Relaxed point defects in CaHgMo2O8 (I-4)

Each is one defect in a periodic cell, named by the atoms that it adds and removes. Nearby atoms may have rearranged, and its site needn't be the most stable one. Unless it was free, the lattice is the bulk crystal's, which may come from another functional.

One O vacancy (Ca5Hg5Mo10O39, charge +2), loosely relaxed in r2SCAN:
59
Lattice="-7.8545 -2.6182 5.6833 -7.8545 -2.6182 -5.6833 2.6182 -7.8545 5.6833" pbc="T T T"
O -6.508 -3.52 -3.754
Hg -8.095 -5.06 -2.799
Mo -5.258 -2.65 -2.839
O -6.174 -6.105 -2.145
O -4.423 -3.873 -1.845
O -9.9 -3.768 -1.775
O -8.576 -6.617 -0.954
O -3.378 -1.344 -0.954
O -7.175 -3.821 -0.85
Mo -7.65 -7.84 -0.097
Ca -10.481 -5.263 0.021
Ca -5.282 -5.135 0.039
Mo -2.623 -2.637 -0.016
Ca 0.033 -0.18 0.128
O -8.804 -8.823 0.784
O -11.784 -7.16 0.889
O -3.895 -3.435 0.927
O -6.606 -6.955 0.99
O -1.383 -1.849 1.012
O -9.189 -3.351 1.128
O -3.894 -8.847 1.159
O -3.787 -6.084 1.781
O -11.881 -4.505 1.803
O -1.36 -4.49 1.835
O -6.674 -4.395 1.825
O -6.536 -9.716 1.919
O -9.156 -6.019 1.883
Mo -7.936 -10.403 2.799
Hg -10.488 -7.791 2.786
Mo -2.544 -5.343 2.815
Mo -7.877 -5.227 2.841
Hg -5.15 -2.706 2.783
Hg -5.25 -7.919 2.912
O -8.791 -9.124 3.707
O -1.577 -6.577 3.75
O -7.027 -6.469 3.783
O -3.31 -4.089 3.819
O -3.38 -9.277 3.882
O -8.621 -3.998 3.889
O -4.281 -6.533 4.565
O 1.522 -6.125 4.584
O -5.972 -3.902 4.617
O -9.968 -11.822 4.702
O -11.847 -9.707 4.7
O -9.671 -6.511 4.711
O -6.054 -9.18 4.879
Mo -5.153 -5.25 5.491
Ca -7.87 -7.834 5.64
Ca -2.59 -7.885 5.667
Mo -10.653 -10.594 5.75
Mo -5.257 -10.422 5.855
O -9.329 -9.663 6.449
O -6.393 -6.037 6.409
O -3.949 -9.635 6.776
O -1.275 -8.667 7.515
O -6.364 -8.454 7.669
O -3.945 -7.102 7.783
Hg -7.893 -10.524 8.474
Mo -5.349 -7.551 8.748

One Mo vacancy (Ca5Hg5Mo9O40, charge -6), loosely relaxed in r2SCAN:
59
Lattice="-7.8545 -2.6182 5.6833 -7.8545 -2.6182 -5.6833 2.6182 -7.8545 5.6833" pbc="T T T"
O -6.406 -3.337 -4.03
Hg -7.803 -5.309 -2.861
Mo -5.426 -2.759 -2.616
O -5.908 -6.79 -2.053
O -9.671 -3.872 -1.717
O -4.141 -3.767 -1.704
O -6.635 -4.055 -1.585
O -8.677 -6.698 -0.982
O -3.384 -1.254 -0.796
Ca -5.32 -5.219 -0.185
Mo -7.887 -7.91 0.036
Mo -2.565 -2.649 -0.04
Ca -10.456 -5.153 0.181
O -6.493 -7.09 0.793
O -9.188 -8.755 0.912
O -11.757 -6.954 0.911
O -3.926 -8.529 0.988
O -3.775 -3.44 0.979
O -1.313 -1.942 0.989
O -9.293 -3.836 1.577
O -6.681 -9.758 1.657
O -9.007 -6.331 1.702
O -6.603 -4.435 1.711
O -3.945 -5.953 1.896
O -1.295 -4.521 1.896
O -12.028 -4.568 2.049
Mo -7.996 -5.046 2.611
Hg -10.474 -7.856 2.839
Hg -5.29 -7.784 2.823
Mo -2.62 -5.236 2.839
Hg -5.17 -2.567 2.856
Mo -7.666 -10.334 3.068
O -7.187 -6.298 3.629
O -1.903 -6.56 3.783
O -3.335 -3.911 3.782
O -8.951 -9.326 3.98
O -3.419 -9.217 3.963
O -8.573 -4.062 4.022
O -6.457 -9.034 4.101
O 0.674 -6.543 4.69
O -4.416 -6.389 4.7
O -5.911 -3.93 4.691
O -11.374 -9.139 4.766
O -9.573 -6.568 4.769
O -9.71 -11.836 4.885
Ca -7.774 -7.873 5.498
Mo -10.53 -10.442 5.64
Mo -5.206 -5.181 5.723
Ca -7.854 -2.618 5.681
Ca -2.637 -7.936 5.863
O -6.604 -6.001 6.475
O -9.321 -9.651 6.662
O -3.799 -9.25 7.263
O -6.494 -8.656 7.4
O -4.096 -6.758 7.378
O -1.063 -8.524 7.732
Mo -5.1 -8.042 8.295
Hg -7.931 -10.528 8.539
O -4.523 -9.024 9.707

One Mo vacancy (Ca5Hg5Mo9O40, charge -5, atomic moments summing to 0.8 μB), loosely relaxed in r2SCAN:
59
Lattice="-7.8545 -2.6182 5.6833 -7.8545 -2.6182 -5.6833 2.6182 -7.8545 5.6833" pbc="T T T"
O -6.417 -3.359 -3.997
Hg -7.813 -5.3 -2.852
Mo -5.407 -2.743 -2.623
O -5.937 -6.811 -2.029
O -9.65 -3.858 -1.701
O -4.167 -3.765 -1.712
O -6.675 -4.046 -1.566
O -8.688 -6.701 -0.976
O -3.394 -1.268 -0.82
Ca -5.315 -5.225 -0.168
Mo -7.886 -7.909 0.041
Mo -2.567 -2.648 -0.047
Ca -0.002 0 -0.002
Ca -10.463 -5.16 0.157
O -6.51 -7.082 0.819
O -9.179 -8.745 0.938
O -11.766 -6.964 0.935
O -3.933 -8.544 0.966
O -3.773 -3.449 0.972
O -1.306 -1.927 0.964
O -9.286 -3.787 1.552
O -6.665 -9.73 1.698
O -9.012 -6.301 1.711
O -6.621 -4.422 1.694
O -3.943 -5.961 1.894
O -1.3 -4.508 1.895
O -12.041 -4.537 2.022
Mo -7.98 -5.069 2.616
Hg -10.477 -7.858 2.84
Hg -5.275 -7.793 2.834
Mo -2.622 -5.235 2.839
Hg -5.183 -2.58 2.845
Mo -7.682 -10.351 3.064
O -7.153 -6.283 3.654
O -1.894 -6.555 3.785
O -3.347 -3.912 3.783
O -8.917 -9.32 3.971
O -3.429 -9.225 3.969
O -8.602 -4.051 3.98
O -6.406 -9.042 4.134
O -11.364 -9.148 4.741
O -9.582 -6.56 4.743
O 0.687 -6.553 4.714
O -4.405 -6.387 4.705
O -5.929 -3.925 4.713
O -9.699 -11.818 4.86
Ca -7.78 -7.869 5.524
Mo -10.528 -10.443 5.636
Mo -5.208 -5.184 5.728
Ca -2.634 -7.932 5.846
O -6.588 -6.012 6.498
O -9.324 -9.639 6.657
O -3.809 -9.293 7.238
O -6.489 -8.673 7.394
O -4.095 -6.786 7.388
O -1.042 -8.556 7.711
Mo -5.114 -8.031 8.299
Hg -7.926 -10.514 8.53
O -4.5 -9.04 9.674

One interstitial O atom (Ca5Hg5Mo10O41, charge -2), relaxed in r2SCAN:
61
Lattice="-7.8545 -2.6182 5.6833 -7.8545 -2.6182 -5.6833 2.6182 -7.8545 5.6833" pbc="T T T"
Ca -7.896 -2.632 -5.598
O -6.438 -3.404 -3.851
Hg -7.897 -5.204 -2.924
Mo -5.202 -2.652 -2.82
O -9.762 -3.821 -2.025
O -6.014 -6.542 -1.908
O -4.538 -4.027 -1.935
O -3.494 -1.553 -1.253
O -7.168 -3.971 -0.986
O -8.726 -6.701 -0.928
Mo -2.444 -2.544 -0.104
Ca -10.439 -5.224 -0.036
Ca -5.188 -5.214 -0.006
Mo -7.885 -2.646 -0.003
Mo -7.816 -7.859 0.061
O -0.701 -2.754 0.662
O -2.149 -0.848 0.783
O -11.672 -7.113 0.895
O -6.553 -6.938 0.892
O -3.659 -3.369 0.864
O -9.012 -8.81 1.028
O -3.839 -8.663 1.013
O -9.132 -3.454 0.979
O -9.002 -6.045 1.78
O -3.837 -6.04 1.844
O -11.831 -4.527 1.812
O -6.487 -9.43 1.917
O -6.564 -4.442 1.926
O -1.344 -4.73 2.083
Mo -7.907 -10.473 2.592
Hg -10.444 -7.941 2.827
Hg -5.244 -7.887 2.891
Mo -7.851 -5.247 2.867
Hg -5.236 -2.647 2.898
Mo -2.656 -5.381 3
O -8.567 -9.234 3.716
O -3.46 -9.329 3.888
O -1.827 -6.691 3.9
O -7.022 -6.461 3.855
O -8.657 -3.991 3.85
O -3.452 -4.018 3.887
O -9.688 -6.483 4.442
O -4.301 -6.499 4.553
O -11.255 -9.243 4.738
O 0.85 -6.404 4.704
O -9.682 -11.811 4.809
O -6.073 -9.185 4.848
O -6.039 -3.971 4.761
Mo -5.089 -5.239 5.587
Mo -10.446 -10.505 5.71
Ca -2.541 -8.023 5.709
Ca -7.922 -7.703 5.713
O -3.971 -9.769 6.638
O -9.131 -9.709 6.598
O -6.148 -6.156 6.612
O -6.49 -8.661 7.563
O -3.914 -7.159 7.562
O -1.629 -8.637 7.79
Hg -7.859 -10.488 8.538
Mo -5.236 -7.847 8.531
O -4.488 -9.09 9.559

One interstitial O atom (Ca5Hg5Mo10O41, charge -1, atomic moments summing to 0.9 μB), loosely relaxed in r2SCAN:
61
Lattice="-7.8545 -2.6182 5.6833 -7.8545 -2.6182 -5.6833 2.6182 -7.8545 5.6833" pbc="T T T"
Ca -7.872 -2.647 -5.61
O -6.424 -3.412 -3.831
Hg -7.833 -5.266 -2.837
Mo -5.185 -2.671 -2.812
O -9.774 -3.834 -2.025
O -6.033 -6.564 -1.895
O -4.468 -4.044 -1.93
O -3.497 -1.567 -1.253
O -7.105 -3.959 -0.973
O -8.71 -6.688 -0.933
Mo -2.508 -2.564 -0.125
Ca -10.463 -5.256 -0.027
Ca -5.189 -5.248 -0.014
Mo -7.846 -2.675 0.032
Mo -7.821 -7.866 0.059
O -0.715 -2.349 0.741
O -2.14 -0.893 0.788
O -11.738 -7.139 0.868
O -6.565 -6.96 0.913
O -3.709 -3.341 0.87
O -9.02 -8.791 1.044
O -3.86 -8.659 1.004
O -9.12 -3.493 0.974
O -9.049 -6.088 1.835
O -3.81 -6.013 1.819
O -11.827 -4.531 1.82
O -6.504 -9.459 1.941
O -6.587 -4.44 1.877
O -1.313 -4.618 1.962
Mo -7.91 -10.444 2.666
Hg -10.453 -7.933 2.838
Mo -7.843 -5.255 2.842
Hg -5.216 -7.9 2.884
Mo -2.599 -5.325 2.915
Hg -5.219 -2.622 2.885
O -8.581 -9.222 3.787
O -7.02 -6.465 3.839
O -8.678 -4.02 3.83
O -3.411 -4.007 3.828
O -3.425 -9.323 3.877
O -1.811 -6.627 3.858
O -9.614 -6.542 4.639
O -4.335 -6.521 4.561
O -11.263 -9.26 4.713
O 0.837 -6.438 4.727
O -6.032 -3.983 4.703
O -9.681 -11.81 4.808
O -6.032 -9.238 4.843
Mo -5.154 -5.271 5.572
Mo -10.46 -10.508 5.707
Ca -2.598 -7.958 5.694
Ca -7.853 -7.851 5.679
O -9.161 -9.711 6.622
O -6.291 -6.152 6.571
O -3.947 -9.752 6.663
O -3.968 -7.141 7.541
O -6.487 -8.691 7.569
O -1.601 -8.582 7.751
Hg -7.853 -10.489 8.514
Mo -5.241 -7.866 8.537
O -4.48 -9.099 9.555

One interstitial Ca atom (Ca6Hg5Mo10O40, charge +2), relaxed in r2SCAN:
61
Lattice="-7.8545 -2.6182 5.6833 -7.8545 -2.6182 -5.6833 2.6182 -7.8545 5.6833" pbc="T T T"
O -6.588 -3.441 -3.754
Mo -5.277 -2.563 -2.87
Hg -7.508 -5.19 -2.683
O -4.419 -3.751 -1.862
O -5.94 -6.613 -1.789
O -9.606 -3.727 -1.799
O -3.432 -1.245 -1.242
O -8.664 -6.492 -1.143
O -6.972 -3.815 -0.832
Mo -2.616 -2.618 -0.459
Mo -7.863 -7.741 -0.068
Ca -5.161 -5.211 0.038
Ca -10.47 -5.237 0.11
O -3.819 -3.259 0.691
O -1.415 -1.982 0.695
O -3.829 -8.772 0.917
O -9.12 -8.549 0.883
O -6.637 -6.935 0.916
O -11.858 -7.058 1.009
O -9.085 -3.413 1.006
O -9.02 -6.015 1.755
O -11.915 -4.456 1.76
O -6.487 -9.528 1.901
O -3.982 -6.178 1.903
O -1.623 -4.642 1.93
O -6.498 -4.412 1.935
Ca -2.623 -2.618 2.51
Hg -10.515 -7.914 2.768
Mo -7.811 -5.291 2.816
Hg -5.235 -7.853 2.865
Mo -7.725 -10.198 2.978
Mo -2.745 -5.511 2.982
Hg -5.588 -2.662 3.004
O -3.433 -9.191 3.83
O -7.037 -6.52 3.829
O -8.671 -4.102 3.822
O -8.674 -9.034 3.883
O -1.8 -6.679 3.884
O -3.481 -4.127 3.891
O -9.654 -6.605 4.435
O -9.664 -11.834 4.534
O -6.121 -9.213 4.722
O -4.352 -6.494 4.725
O -11.273 -9.277 4.753
O 0.799 -6.427 4.751
O -6.121 -4.042 4.855
Mo -10.463 -10.582 5.612
Mo -5.249 -10.421 5.721
Ca 2.543 -7.878 5.721
Mo -5.222 -5.287 5.725
Ca -2.55 -7.899 5.752
Ca -7.92 -7.812 5.752
O -9.204 -9.778 6.561
O -4.04 -9.581 6.723
O -6.43 -6.13 6.728
O -6.536 -8.628 7.576
O -0.991 -8.447 7.606
O -3.936 -7.083 7.578
Hg -7.811 -10.414 8.45
Mo -5.238 -7.853 8.524
O -4.535 -9.091 9.581

One interstitial Hg atom (Ca5Hg6Mo10O40, charge +2), loosely relaxed in r2SCAN:
61
Lattice="-7.8545 -2.6182 5.6833 -7.8545 -2.6182 -5.6833 2.6182 -7.8545 5.6833" pbc="T T T"
O -6.4 -3.359 -3.844
Mo -5.049 -2.615 -2.909
Hg -7.848 -5.157 -2.816
O -9.668 -3.862 -1.956
O -4.366 -3.833 -1.856
O -6.069 -6.605 -1.847
O -8.752 -6.591 -1.078
O -3.486 -1.353 -1.014
O -7.064 -3.816 -0.905
Ca -5.223 -5.193 -0.154
Mo -7.905 -7.834 -0.113
Ca -10.48 -5.205 -0.078
Mo -2.621 -2.593 -0.067
Mo -7.817 -2.669 0.218
O -3.783 -8.674 0.823
O -9.166 -8.625 0.854
O -6.689 -6.996 0.851
O -1.402 -1.758 0.908
O -3.805 -3.428 0.961
O -9.071 -3.553 1.148
O -11.864 -6.857 1.152
O -6.783 -9.699 1.646
O -3.71 -5.971 1.616
O -9.248 -6.036 1.818
O -11.7 -4.363 1.83
O -6.681 -4.399 1.817
O -1.217 -4.386 1.84
Mo -8.051 -5.145 2.742
Mo -2.526 -5.104 2.746
Mo -7.971 -10.527 2.789
Hg -5.148 -9.156 2.798
Hg -10.405 -7.887 2.815
Hg -5.332 -6.417 2.83
Hg -5.255 -2.617 2.856
O -3.436 -3.937 3.721
O -8.576 -9.198 3.774
O -3.27 -9.181 3.778
O -7.225 -6.412 3.779
O -1.931 -6.416 3.751
O -8.748 -3.95 3.808
O -9.566 -11.638 4.582
O -11.263 -9.178 4.607
O 0.762 -6.481 4.605
O -9.637 -6.466 4.67
O -6.028 -3.968 4.802
O -6.039 -9.293 4.948
O -4.473 -6.373 4.978
Mo -10.427 -10.417 5.571
Ca -7.81 -7.818 5.669
Ca -2.663 -7.809 5.671
Mo -5.28 -5.113 5.926
O -9.175 -9.618 6.548
O -3.891 -9.652 6.728
O -6.586 -5.97 6.773
O -6.439 -8.659 7.516
O -1.391 -8.625 7.521
O -4.034 -6.975 7.537
Hg -7.935 -10.361 8.496
Mo -5.24 -7.825 8.527
O -4.421 -9.078 9.491
Ca -5.266 -10.461 11.216

One interstitial Hg atom (Ca5Hg6Mo10O40, charge +3, atomic moments summing to 0.9 μB), loosely relaxed in r2SCAN:
61
Lattice="-7.8545 -2.6182 5.6833 -7.8545 -2.6182 -5.6833 2.6182 -7.8545 5.6833" pbc="T T T"
O -6.396 -3.354 -3.822
Mo -5.012 -2.631 -2.91
Hg -7.863 -5.167 -2.815
O -6.063 -6.601 -1.866
O -9.665 -3.854 -1.946
O -4.313 -3.841 -1.856
O -8.732 -6.592 -1.065
O -3.506 -1.346 -1.034
O -7.048 -3.816 -0.903
Ca -5.214 -5.196 -0.155
Mo -7.886 -7.823 -0.091
Ca -10.477 -5.202 -0.087
Mo -2.622 -2.588 -0.089
Mo -7.804 -2.662 0.205
O -3.815 -8.684 0.835
O -9.144 -8.617 0.874
O -6.655 -6.968 0.861
O -3.794 -3.433 0.932
O -1.426 -1.753 0.902
O -11.892 -6.863 1.145
O -9.037 -3.549 1.154
O -6.758 -9.684 1.664
O -3.744 -5.983 1.656
O -9.262 -6.031 1.811
O -11.684 -4.369 1.823
O -1.233 -4.395 1.844
O -6.672 -4.428 1.863
Mo -8.09 -5.13 2.749
Mo -7.964 -10.522 2.789
Hg -5.102 -9.192 2.805
Hg -10.404 -7.912 2.807
Hg -5.391 -6.44 2.829
Mo -2.532 -5.116 2.76
Hg -5.235 -2.61 2.861
O -3.435 -3.94 3.732
O -8.576 -9.204 3.78
O -3.237 -9.188 3.782
O -7.264 -6.422 3.787
O -1.922 -6.416 3.77
O -8.794 -3.938 3.816
O -9.584 -11.641 4.597
O -11.263 -9.18 4.615
O -9.605 -6.458 4.645
O 0.772 -6.461 4.615
O -6.049 -3.96 4.792
O -6.006 -9.265 4.917
O -4.507 -6.383 4.924
Mo -10.445 -10.427 5.585
Ca -7.824 -7.835 5.676
Ca -2.654 -7.797 5.672
Mo -5.3 -5.11 5.903
O -9.199 -9.627 6.567
O -3.881 -9.674 6.736
O -6.597 -5.955 6.764
O -6.437 -8.669 7.495
O -1.385 -8.623 7.522
O -4.042 -6.97 7.5
Hg -7.937 -10.336 8.491
Mo -5.241 -7.822 8.508
O -4.419 -9.06 9.481
Ca -5.275 -10.446 11.209

One interstitial Mo atom (Ca5Hg5Mo11O40, charge +6), loosely relaxed in r2SCAN:
61
Lattice="-7.8545 -2.6182 5.6833 -7.8545 -2.6182 -5.6833 2.6182 -7.8545 5.6833" pbc="T T T"
O -6.435 -3.355 -3.778
Hg -7.377 -5.223 -2.855
Mo -5.232 -2.44 -2.85
O -9.628 -4.193 -2.164
O -5.986 -6.655 -1.836
O -4.323 -3.587 -1.751
O -3.459 -1.249 -1.317
O -9.116 -7.144 -0.909
O -7.12 -4.038 -0.895
Mo -2.621 -2.64 -0.658
Ca -5.218 -10.439 0.041
Ca -5.254 -5.315 0.036
Mo -7.948 -2.763 -0.013
Mo -7.963 -8.044 0.137
Ca -10.481 -5.258 0.104
O -3.731 -3.217 0.775
O -1.505 -2.062 0.769
O -3.831 -8.635 0.919
O -6.657 -7.113 0.893
O -9.094 -3.582 1.049
O -11.846 -6.943 1.056
O -8.929 -9.099 1.281
O -9.013 -6.268 1.737
O -11.945 -4.247 1.757
O -6.661 -4.556 1.896
O -6.546 -9.803 2.017
O -3.923 -5.932 2.019
O -1.474 -4.227 2.13
Mo -2.618 -2.635 2.283
Hg -10.621 -7.991 2.75
Hg -5.234 -7.863 2.808
Mo -7.873 -5.466 2.82
Hg -5.726 -2.702 2.833
Mo -2.573 -5.556 3.039
Mo -7.878 -10.195 3.05
O -3.461 -3.703 3.504
O -3.594 -9.159 3.809
O -8.634 -8.854 3.807
O -1.847 -6.909 3.802
O -6.898 -6.609 3.789
O -8.776 -4.313 3.919
O -9.635 -6.645 4.351
O -6.43 -9.651 4.612
O -4.054 -6.106 4.608
O -9.23 -11.237 4.8
O -11.217 -9.161 4.843
O 0.742 -6.599 4.833
O -5.968 -3.86 4.799
Mo -5.139 -5.141 5.675
Mo -10.375 -10.33 5.839
Ca -2.626 -8.008 5.764
Ca -7.847 -7.749 5.765
O -4.102 -9.688 6.575
O -6.371 -6.074 6.567
O -9.401 -9.259 6.974
O -6.5 -8.657 7.511
O -3.968 -7.108 7.507
O -1.123 -8.896 7.817
Hg -7.7 -10.393 8.437
Mo -5.233 -7.882 8.494
O -4.474 -9.101 9.538

One interstitial Mo atom (Ca5Hg5Mo11O40, charge +5, atomic moments summing to 0.9 μB), loosely relaxed in r2SCAN:
61
Lattice="-7.8545 -2.6182 5.6833 -7.8545 -2.6182 -5.6833 2.6182 -7.8545 5.6833" pbc="T T T"
Ca -7.849 -2.624 -5.673
O -6.485 -3.401 -3.802
Mo -5.265 -2.496 -2.87
Hg -7.474 -5.248 -2.831
O -9.675 -4.121 -2.077
O -5.996 -6.639 -1.851
O -4.38 -3.653 -1.807
O -3.44 -1.273 -1.254
O -8.961 -7.021 -0.919
O -7.108 -4.009 -0.897
Mo -2.619 -2.644 -0.531
Ca -5.244 -5.281 0.01
Mo -7.93 -2.726 -0.02
Mo -7.907 -8.001 0.129
Ca -10.474 -5.257 0.105
O -3.788 -3.259 0.77
O -1.465 -2.023 0.78
O -3.869 -8.665 0.941
O -6.616 -7.082 0.931
O -11.847 -6.972 1.029
O -9.098 -3.542 1.023
O -8.948 -9.018 1.241
O -9.009 -6.216 1.774
O -11.945 -4.299 1.772
O -6.609 -4.504 1.881
O -6.551 -9.751 1.967
O -3.921 -5.993 1.979
O -1.536 -4.279 2.064
Mo -2.638 -2.641 2.338
Hg -10.607 -7.951 2.766
Hg -5.233 -7.875 2.848
Mo -7.827 -5.41 2.814
Hg -5.64 -2.653 2.855
Mo -7.849 -10.209 3.012
Mo -2.612 -5.548 3.018
O -3.418 -3.772 3.612
O -3.571 -9.193 3.824
O -8.653 -8.923 3.823
O -1.817 -6.846 3.817
O -6.898 -6.571 3.817
O -8.705 -4.251 3.88
O -9.643 -6.631 4.433
O -6.38 -9.582 4.593
O -4.084 -6.173 4.602
O -9.386 -11.365 4.771
O -11.249 -9.18 4.822
O 0.773 -6.577 4.819
O -5.981 -3.894 4.788
Mo -5.155 -5.174 5.668
Mo -10.425 -10.375 5.819
Ca -2.602 -7.989 5.756
Ca -7.868 -7.769 5.754
O -4.098 -9.662 6.585
O -6.373 -6.092 6.586
O -9.38 -9.353 6.925
O -6.508 -8.648 7.509
O -3.961 -7.107 7.514
O -1.088 -8.855 7.744
Hg -7.716 -10.426 8.444
Mo -5.238 -7.875 8.487
O -4.486 -9.109 9.522

O in place of one Ca atom (Ca4Hg5Mo10O41, charge +2), loosely relaxed in r2SCAN:
60
Lattice="-7.8545 -2.6182 5.6833 -7.8545 -2.6182 -5.6833 2.6182 -7.8545 5.6833" pbc="T T T"
O -6.401 -3.549 -3.831
Hg -8.047 -4.91 -2.873
Mo -5.263 -2.665 -2.834
O -6.199 -6.392 -1.946
O -4.382 -3.906 -1.878
O -9.819 -3.821 -1.78
O -3.412 -1.304 -1.07
O -7.05 -3.866 -0.962
O -8.739 -6.441 -0.887
O -5.616 -9.326 -0.743
Mo -2.595 -2.614 -0.116
Ca -10.537 -5.153 0.024
Ca -5.201 -5.22 0.011
Mo -8.081 -7.733 0.068
Mo -7.844 -2.641 0.063
O -6.59 -7.166 0.784
O -11.799 -7.075 0.814
O -3.851 -3.391 0.848
O -1.449 -1.854 0.946
O -9.07 -3.502 1.021
O -9.169 -8.716 1.055
O -3.815 -8.674 1.24
O -8.954 -6.248 1.703
O -6.561 -4.55 1.829
O -11.871 -4.488 1.84
O -6.712 -9.695 1.937
O -3.613 -6.006 1.89
O -1.196 -4.417 1.948
Hg -5.282 -7.983 2.845
Mo -7.798 -5.355 2.801
Hg -5.218 -2.617 2.796
Mo -7.98 -10.457 2.859
Hg -10.5 -7.872 2.917
Mo -2.457 -5.188 2.925
O -8.662 -4.184 3.75
O -6.953 -6.592 3.802
O -3.362 -3.917 3.775
O -3.437 -9.308 3.893
O -8.803 -9.246 3.886
O -12.667 -11.374 4.092
O -1.538 -6.295 4.071
O -5.989 -4.056 4.525
O -4.289 -6.468 4.616
O 0.918 -6.486 4.63
O -9.62 -6.561 4.68
O -9.852 -11.814 4.803
O -11.437 -9.394 4.83
O -6.05 -9.208 4.843
Mo -5.156 -5.214 5.504
Ca -7.931 -7.918 5.63
Ca -2.585 -7.925 5.663
Mo -10.49 -10.539 5.847
O -6.327 -6.254 6.618
O -9.124 -9.73 6.674
O -3.963 -9.717 6.732
O -1.353 -8.671 7.549
O -6.512 -8.754 7.614
O -3.92 -7.158 7.692
Mo -5.63 -7.301 8.046
Hg -7.853 -10.601 8.531

O in place of one Ca atom (Ca4Hg5Mo10O41, charge +4), loosely relaxed in r2SCAN:
60
Lattice="-7.8545 -2.6182 5.6833 -7.8545 -2.6182 -5.6833 2.6182 -7.8545 5.6833" pbc="T T T"
O -7.948 -2.82 -4.533
O -7.122 -3.334 -3.649
Mo -5.086 -2.466 -3.086
Hg -7.977 -5.356 -2.748
O -4.666 -3.87 -2.134
O -6.08 -6.385 -1.97
O -9.788 -3.676 -1.882
O -7.174 -3.886 -0.958
O -8.685 -6.653 -0.949
O -3.359 -1.407 -0.681
Mo -7.727 -7.967 -0.137
Ca -10.391 -5.199 0.024
Ca -5.325 -5.216 -0.017
Mo -2.636 -2.743 0.164
O -6.481 -7.216 0.823
O -12.427 -6.436 0.842
O -8.663 -9.099 0.889
O -9.198 -3.264 0.936
O -3.97 -3.54 0.997
O -3.491 -8.929 1.194
O -1.529 -1.901 1.355
O -6.193 -9.768 1.733
O -6.878 -4.558 1.657
O -9.164 -6.294 1.812
O -1.467 -4.517 1.803
O -3.925 -6.141 1.917
O -11.413 -4.364 2.158
Mo -7.94 -10.497 2.652
Mo -7.918 -5.39 2.791
Hg -10.516 -7.794 2.858
Hg -5.097 -7.814 2.936
Mo -2.665 -5.28 2.874
Hg -5.315 -2.591 2.928
O -8.517 -9.17 3.609
O -7.005 -6.603 3.749
O -3.187 -9.258 3.773
O -1.798 -6.487 3.837
O -8.763 -4.26 3.846
O -3.396 -3.964 3.848
O -12.056 -11.422 3.9
O -6.179 -4.11 4.15
O 0.988 -6.311 4.325
O -9.577 -11.761 4.747
O -11.403 -9.257 4.706
O -5.882 -9.124 4.655
O -9.744 -6.579 4.759
O -4.345 -6.33 4.853
Mo -5.388 -5.048 5.492
Ca -7.802 -7.887 5.648
Mo -10.484 -10.564 5.66
Mo -5.216 -10.43 5.699
Ca -2.639 -7.854 5.713
O -6.66 -5.792 6.411
O -9.23 -9.683 6.479
O -3.899 -9.698 6.647
O -6.229 -8.449 7.416
O -3.942 -6.779 7.548
O -1.487 -8.758 7.705
Mo -5.152 -7.654 8.538
Hg -7.65 -10.42 8.623

O in place of one Ca atom (Ca4Hg5Mo10O41, charge -2), loosely relaxed in r2SCAN:
60
Lattice="-7.8545 -2.6182 5.6833 -7.8545 -2.6182 -5.6833 2.6182 -7.8545 5.6833" pbc="T T T"
O -6.412 -3.451 -3.754
Hg -7.854 -5.227 -2.842
Mo -5.21 -2.613 -2.824
O -5.989 -6.492 -1.94
O -9.69 -3.924 -1.801
O -4.415 -3.826 -1.786
O -8.579 -6.649 -0.991
O -7.052 -3.863 -0.913
O -3.399 -1.318 -0.895
Mo -7.764 -7.914 -0.012
Ca -10.44 -5.288 0.007
Ca -5.232 -5.205 0.014
Mo -2.619 -2.615 0.055
O -9.083 -8.644 0.883
O -11.811 -7.019 0.952
O -6.624 -6.973 0.953
O -9.095 -3.467 0.994
O -3.909 -3.414 0.997
O -3.749 -8.6 1.067
O -1.463 -1.898 1.145
O -9.146 -6.075 1.874
O -3.929 -5.994 1.908
O -1.337 -4.555 1.87
O -11.756 -4.48 1.875
O -6.606 -4.435 1.851
O -6.689 -9.614 2.035
Hg -5.209 -7.893 2.829
Mo -7.84 -5.297 2.829
Mo -7.887 -10.498 2.941
Hg -10.486 -7.842 2.873
Mo -2.614 -5.272 2.865
Hg -5.284 -2.629 2.891
O -3.393 -9.21 3.836
O -7.069 -6.607 3.776
O -1.885 -6.556 3.839
O -8.636 -4.126 3.824
O -8.744 -9.256 3.916
O -3.326 -3.985 3.851
O 0.792 -6.249 3.98
O -5.95 -4.131 4.606
O -9.666 -11.792 4.714
O -6.062 -9.288 4.696
O -11.317 -9.17 4.781
O -4.432 -6.559 4.762
O -9.66 -6.515 4.797
O 1.228 -6.797 5.284
Mo -10.47 -10.483 5.65
Mo -5.23 -10.461 5.731
Ca -7.859 -7.861 5.669
Ca -2.603 -7.863 5.7
Mo -5.219 -5.265 5.702
O -9.191 -9.699 6.607
O -3.91 -9.656 6.615
O -6.53 -6.042 6.636
O -6.317 -8.637 7.294
O -3.942 -6.954 7.5
O -1.281 -8.597 7.581
Mo -5.239 -7.791 8.435
Hg -7.884 -10.612 8.466
O -4.368 -8.959 9.395
